Relaxed crystal structures

CeFeCoNi3 (P-6m2), relaxed in r2SCAN:
{"group": "P-6m2", "cell": {"a": 4.913, "c": 3.969}, "sites": [["Ce", "1a", 0, 0, 0], ["Fe", "1c", "1/3", "2/3", 0], ["Co", "1e", "2/3", "1/3", 0], ["Ni", "3k", 0.5014, 0.4986, 0.5]]}

CeFeCo3Cu (P-6m2), relaxed in r2SCAN:
{"group": "P-6m2", "cell": {"a": 4.954, "c": 4.018}, "sites": [["Ce", "1a", 0, 0, 0], ["Fe", "1c", "1/3", "2/3", 0], ["Cu", "1e", "2/3", "1/3", 0], ["Co", "3k", 0.5009, 0.4991, 0.5]]}
